Relaxed crystal structures

Mn2F5 (C2/c), relaxed in r2SCAN+U:
{"group": "C2/c", "cell": {"a": 7.576, "b": 7.561, "c": 7.23, "beta": 118.28}, "sites": [["Mn", "4a", 0, 0, 0], ["Mn", "4b", 0, 0.5, 0], ["F", "4e", 0, 0.0731, 0.25], ["F", "8f", 0.3105, 0.9764, 0.1586], ["F", "8f", 0.0203, 0.2362, 0.9527]]}

Mn2F5 (C2), relaxed in r2SCAN+U:
{"group": "C2", "cell": {"a": 13.403, "b": 4.892, "c": 5.544, "beta": 106.35}, "sites": [["Mn", "4c", 0.1393, 0.25, 0.0199], ["Mn", "4c", 0.1355, 0.7649, 0.513], ["F", "2a", 0, 0.0856, 0], ["F", "2b", 0, 0.9293, 0.5], ["F", "4c", 0.1067, 0.4359, 0.7174], ["F", "4c", 0.1091, 0.555, 0.1874], ["F", "4c", 0.2037, 0.0922, 0.3503], ["F", "4c", 0.1975, 0.9577, 0.8755]]}

Mn2F5 (Pc), relaxed in r2SCAN+U:
{"group": "Pn", "cell": {"a": 5.107, "b": 5.363, "c": 8.894, "beta": 90.73}, "sites": [["Mn", "2a", 0.01, 0.2461, 0.017], ["Mn", "2a", 0.5179, 0.741, 0.9453], ["F", "2a", 0.1251, 0.2677, 0.2318], ["F", "2a", 0.1868, 0.5268, 0.9493], ["F", "2a", 0.7095, 0.4399, 0.0341], ["F", "2a", 0.8051, 0.9616, 0.0374], ["F", "2a", 0.2818, 0.0471, 0.9487]]}

Mn4AsF5 (C2), relaxed in r2SCAN+U:
{"group": "C2", "cell": {"a": 8.825, "b": 6.89, "c": 6.49, "beta": 133.43}, "sites": [["Mn", "4c", 0.2335, 0.98, 0.4903], ["Mn", "4c", 0.2547, 0.1373, -0.0207], ["As", "2a", 0, 0.3288, 0], ["F", "2b", 0, 0.0759, 0.5], ["F", "4c", 0.2472, 0.9049, 0.1937], ["F", "4c", 0.5581, 0.2203, 0.3411]]}

Mn2F5 (C2221), relaxed in r2SCAN+U:
{"group": "C222_1", "cell": {"a": 4.903, "b": 14.615, "c": 4.789}, "sites": [["Mn", "4b", 0, 0.0903, 0.25], ["Mn", "4b", 0, 0.3151, 0.25], ["F", "4a", 0.1721, 0, 0], ["F", "8c", 0.1718, 0.1982, 0.0344], ["F", "8c", 0.2071, 0.4015, 0.9875]]}
